Relaxed structures: Fm-3m NbN(100) on Pm-3m SrTl(100)

8 cells of NbN(100) on 5 of SrTl(100), with [010] along [012]; the film is strained by +2.4% and +2.4% in the plane and −0.6% along its normal. The learned potential PET-MAD placed the film on the substrate, for up to three pairs of terminations. DFT then relaxed up to 6 Å on each side of the interface, with the rest of the substrate held and the rest of the film rigid, and the same atoms of each slab alone.

The interface (48 N, 48 Nb, 15 Sr and 15 Tl atoms), relaxed in r2SCAN+rVV10:
126
Lattice="4.033 8.0661 0 -8.0661 4.033 0 0 0 38.4" pbc="T T F"
Sr -8.064 4.031 7.503
Sr -4.031 4.031 7.503
Sr 0.002 4.031 7.503
Sr -4.031 8.064 7.503
Sr 0.002 8.064 7.503
Tl -2.015 2.018 9.34
Tl -6.048 6.052 9.34
Tl -2.015 6.052 9.34
Tl 2.018 6.052 9.34
Tl -2.015 10.085 9.34
Sr 0 0 11.472
Sr -4.033 4.033 11.472
Sr 0 4.033 11.472
Sr -4.033 8.066 11.472
Sr 0 8.066 11.472
Tl 1.965 6 13.37
Tl -2.023 10.144 13.38
Tl -2.031 5.869 13.485
Tl -6.129 6.113 13.503
Tl -1.798 2.148 13.614
Sr -0.05 7.901 15.146
Sr -4.211 8.188 15.295
Sr -3.944 3.961 15.473
Sr -7.906 4.081 15.49
Sr -0.158 4.002 16.757
Tl -1.819 9.786 17.124
Tl -2.283 1.486 17.283
Tl 2.005 6.38 17.262
Tl -2.28 6.468 17.271
Tl -5.585 5.988 17.416
N -0.323 4.182 19.558
N -2.366 10.209 19.657
N -3.456 3.248 19.797
N -5.423 9.254 19.766
N 0.546 1.138 19.929
Nb -5.664 4.126 19.945
Nb -2.371 5.022 19.942
Nb 0.393 6.209 19.909
N -1.405 7.262 19.919
Nb -6.343 7.404 19.946
Nb -0.283 9.427 19.94
Nb -4.353 11.101 19.948
Nb -1.304 2.302 19.952
N -4.441 6.256 20.006
N 1.537 8.229 20.001
Nb -3.371 8.312 19.958
Nb -0.45 4.205 21.893
Nb -2.465 10.351 21.943
N 1.476 3.115 22.036
Nb -3.371 3.167 22.042
N -5.349 4.272 22.033
N -2.47 5.29 22.042
N 0.662 6.127 22.018
N 3.468 7.182 22.029
N -3.304 8.273 22.046
Nb -5.401 9.105 22.006
N -0.503 9.313 22.041
N -1.397 2.092 22.066
Nb -7.455 5.048 22.125
Nb -4.507 6.394 22.101
Nb -1.29 7.254 22.105
Nb 1.431 8.211 22.096
N -0.272 4.271 24.127
Nb -1.523 2.429 24.226
N -3.657 3.111 24.21
Nb -5.664 4.161 24.195
Nb -2.382 4.968 24.212
N 2.541 5.356 24.203
N -4.404 6.02 24.236
Nb 0.537 6.403 24.215
N -1.617 7.123 24.244
Nb -6.296 7.263 24.211
Nb -3.655 8.139 24.214
N 1.752 8.316 24.247
Nb -0.396 9.01 24.218
N -2.415 10.113 24.17
Nb -4.278 11.354 24.205
N 0.507 1.372 24.253
Nb 0.575 1.164 26.361
N -1.441 2.172 26.361
Nb -3.458 3.18 26.361
N 1.583 3.18 26.361
N -5.474 4.189 26.361
Nb -0.433 4.189 26.361
N -2.45 5.197 26.361
Nb 2.592 5.197 26.361
Nb -4.466 6.205 26.361
N 0.575 6.205 26.361
Nb -1.441 7.213 26.361
N 3.6 7.213 26.361
N -3.458 8.222 26.361
Nb 1.583 8.222 26.361
N -0.433 9.23 26.361
Nb -2.45 10.238 26.361
N 0.581 1.17 28.514
N -3.453 3.187 28.514
N -0.428 4.195 28.514
N 2.597 5.203 28.514
N -4.461 6.212 28.514
N -1.436 7.22 28.514
N 1.589 8.228 28.514
N -2.444 10.245 28.514
Nb -1.435 2.177 28.67
Nb 1.59 3.185 28.67
Nb -5.468 4.193 28.67
Nb -2.443 5.201 28.67
Nb 0.582 6.21 28.67
Nb 3.606 7.218 28.67
Nb -3.451 8.226 28.67
Nb -0.427 9.235 28.67
Nb 0.583 1.168 30.587
Nb -3.45 3.185 30.587
Nb -0.425 4.193 30.587
Nb 2.599 5.201 30.587
Nb -4.458 6.209 30.587
Nb -1.434 7.218 30.587
Nb 1.591 8.226 30.587
Nb -2.442 10.242 30.587
N -1.431 2.178 30.851
N 1.594 3.186 30.851
N -5.464 4.194 30.851
N -2.439 5.203 30.851
N 0.586 6.211 30.851
N -3.447 8.227 30.851
N -0.422 9.236 30.851
N -4.455 11.252 30.851

The strained slab of Fm-3m NbN(100) alone (48 N and 48 Nb atoms), relaxed in r2SCAN+rVV10:
96
Lattice="4.033 8.0661 0 -8.0661 4.033 0 0 0 25.6" pbc="T T F"
N -3.473 3.194 7.246
N 2.58 5.212 7.244
N -4.497 6.233 7.242
N -1.455 7.228 7.244
N 1.548 8.243 7.237
N 0.56 1.182 7.251
N -0.465 4.214 7.251
N -2.481 10.263 7.253
Nb -1.438 2.121 7.527
Nb 1.519 3.268 7.527
Nb -5.417 4.225 7.527
Nb -2.538 5.211 7.526
Nb 0.597 6.174 7.526
Nb 3.54 7.293 7.526
Nb -3.415 8.239 7.527
Nb -0.532 9.239 7.526
Nb 0.401 1.126 9.526
N -1.508 2.357 9.546
Nb -3.525 3.355 9.522
N -5.656 4.144 9.546
Nb -0.305 4.266 9.525
Nb 2.417 5.16 9.521
N -2.314 5.282 9.546
Nb -4.445 6.071 9.521
N 0.506 6.391 9.545
N -6.462 7.068 9.546
Nb -1.511 7.389 9.521
N -3.642 8.178 9.546
Nb 1.71 8.297 9.517
N -0.298 9.315 9.545
Nb -2.428 10.101 9.526
N -4.445 11.101 9.546
Nb -1.424 1.992 11.695
N -3.46 3.018 11.684
Nb 1.524 3.403 11.696
N -0.615 4.116 11.686
Nb -5.314 4.3 11.695
Nb -2.658 5.127 11.693
N -7.353 5.31 11.686
Nb 0.588 6.024 11.694
N -4.511 6.408 11.683
N -1.446 7.053 11.683
Nb 3.54 7.437 11.694
N 1.403 8.151 11.681
Nb -3.297 8.336 11.695
Nb -0.639 9.16 11.694
N -5.341 9.345 11.684
N -2.493 10.443 11.686
Nb 0.549 1.183 13.842
N -1.467 2.191 13.842
Nb -3.484 3.2 13.842
N 1.557 3.2 13.842
N -5.5 4.208 13.842
Nb -0.459 4.208 13.842
N -2.476 5.216 13.842
Nb 2.566 5.216 13.842
Nb -4.492 6.224 13.842
N 0.549 6.224 13.842
Nb -1.467 7.232 13.842
N 3.574 7.232 13.842
N -3.484 8.241 13.842
Nb 1.557 8.241 13.842
N -0.459 9.249 13.842
Nb -2.476 10.257 13.842
N 0.555 1.19 15.994
N -3.479 3.206 15.994
N -0.454 4.214 15.994
N 2.571 5.223 15.994
N -4.487 6.231 15.994
N -1.462 7.239 15.994
N 1.563 8.247 15.994
N -2.47 10.264 15.994
Nb -1.461 2.196 16.15
Nb 1.564 3.204 16.15
Nb -5.494 4.212 16.15
Nb -2.469 5.221 16.15
Nb 0.556 6.229 16.15
Nb 3.58 7.237 16.15
Nb -3.477 8.245 16.15
Nb -0.453 9.254 16.15
Nb 0.557 1.187 18.067
Nb -3.476 3.204 18.067
Nb -0.452 4.212 18.067
Nb 2.573 5.22 18.067
Nb -4.484 6.229 18.067
Nb -1.46 7.237 18.067
Nb 1.565 8.245 18.067
Nb -2.468 10.262 18.067
N -1.457 2.197 18.331
N 1.568 3.205 18.331
N -5.49 4.214 18.331
N -2.465 5.222 18.331
N 0.56 6.23 18.331
N 3.585 7.238 18.331
N -3.473 8.247 18.331
N -0.448 9.255 18.331

The interface (48 N, 48 Nb, 15 Sr and 15 Tl atoms), relaxed in r2SCAN+rVV10:
126
Lattice="4.033 8.0661 0 -8.0661 4.033 0 0 0 38.4" pbc="T T F"
Tl -2.008 2.014 7.373
Tl -6.041 6.046 7.373
Tl -2.008 6.046 7.373
Tl 2.025 6.047 7.373
Tl -2.008 10.08 7.373
Sr -8.06 4.034 9.331
Sr -4.027 4.034 9.331
Sr 0.006 4.034 9.331
Sr -4.027 8.067 9.331
Sr 0.006 8.067 9.331
Tl -2.012 2.018 11.286
Tl -6.045 6.051 11.286
Tl -2.012 6.051 11.286
Tl 2.021 6.051 11.286
Tl -2.012 10.084 11.286
Sr -8.026 4.04 13.23
Sr -4.025 4.02 13.225
Sr -4.021 8.084 13.186
Sr -0.036 8.071 13.196
Sr -0.03 4.037 13.266
Tl -5.984 6.067 15.15
Tl 2.021 6.12 15.053
Tl -2.068 1.928 15.195
Tl -2.12 6.118 15.243
Tl -1.981 10.033 15.272
Sr -4.339 8.224 17.029
Sr -3.939 3.962 17.119
Sr 0.114 7.837 17.109
Sr -0.153 3.967 17.168
Sr -7.906 4.284 17.162
N -3.516 2.911 19.648
N -4.393 5.828 19.601
N 1.527 7.909 19.611
N -5.466 8.76 19.586
N -1.373 6.981 19.689
N -2.522 9.892 19.72
N -0.462 3.909 19.788
N -7.535 4.802 19.767
Nb -1.737 1.818 19.9
Nb -2.381 5.138 19.935
Nb 0.745 5.901 19.948
Nb -6.309 6.689 19.919
Nb -5.484 3.733 20.002
Nb -0.518 8.971 20.045
Nb -4.529 10.75 20.009
Nb -3.464 7.935 20.053
Nb -4.581 5.809 21.947
Nb -5.47 8.898 21.942
N -1.363 1.891 21.972
Nb -3.492 2.737 21.96
Nb -0.527 3.992 21.979
N -2.615 4.764 21.99
Nb -7.425 4.912 21.983
N 0.611 5.919 22.013
Nb -1.447 6.751 21.97
N -6.573 7.001 21.988
Nb 1.537 7.97 21.966
Nb -2.584 9.906 22.041
N -4.523 11.036 22.048
N -5.475 3.749 22.05
N -3.488 7.798 22.058
N -0.58 8.797 22.066
N -3.535 3.018 24.147
N 2.373 4.774 24.132
N -4.354 5.958 24.13
N 1.569 7.682 24.146
N 0.35 0.74 24.165
Nb -1.681 1.728 24.166
N -0.449 3.644 24.162
Nb -5.583 4.097 24.199
Nb -2.307 4.926 24.185
Nb 0.31 5.757 24.189
Nb -6.492 6.66 24.179
N -1.528 7.042 24.154
Nb -3.553 8.108 24.194
Nb -0.258 8.982 24.193
N -2.317 9.992 24.19
Nb -4.478 10.67 24.199
N -1.498 1.836 26.318
Nb -3.515 2.845 26.318
N -5.531 3.853 26.318
Nb -0.49 3.853 26.318
Nb -7.548 4.861 26.318
N -2.506 4.861 26.318
Nb -4.523 5.869 26.318
N 0.519 5.869 26.318
N -6.539 6.878 26.318
Nb -1.498 6.878 26.318
N -3.515 7.886 26.318
Nb 1.527 7.886 26.318
Nb -5.531 8.894 26.318
N -0.49 8.894 26.318
Nb -2.506 9.902 26.318
N -4.523 10.911 26.318
N -3.509 2.851 28.47
N -0.484 3.859 28.47
N -7.542 4.868 28.47
N -4.517 5.876 28.47
N -1.493 6.884 28.47
N 1.532 7.892 28.47
N -5.526 8.901 28.47
N -2.501 9.909 28.47
Nb -1.492 1.841 28.626
Nb -5.525 3.857 28.626
Nb -2.5 4.866 28.626
Nb 0.525 5.874 28.626
Nb -6.533 6.882 28.626
Nb -3.508 7.89 28.626
Nb -0.483 8.899 28.626
Nb -4.516 10.915 28.626
Nb -3.507 2.849 30.543
Nb -0.482 3.857 30.543
Nb -7.54 4.865 30.543
Nb -4.515 5.874 30.543
Nb -1.49 6.882 30.543
Nb 1.534 7.89 30.543
Nb -5.523 8.898 30.543
Nb -2.499 9.907 30.543
N -1.487 1.842 30.807
N -5.52 3.859 30.807
N -2.496 4.867 30.807
N 0.529 5.875 30.807
N -6.529 6.884 30.807
N -3.504 7.892 30.807
N -0.479 8.9 30.807
N -4.512 10.916 30.807
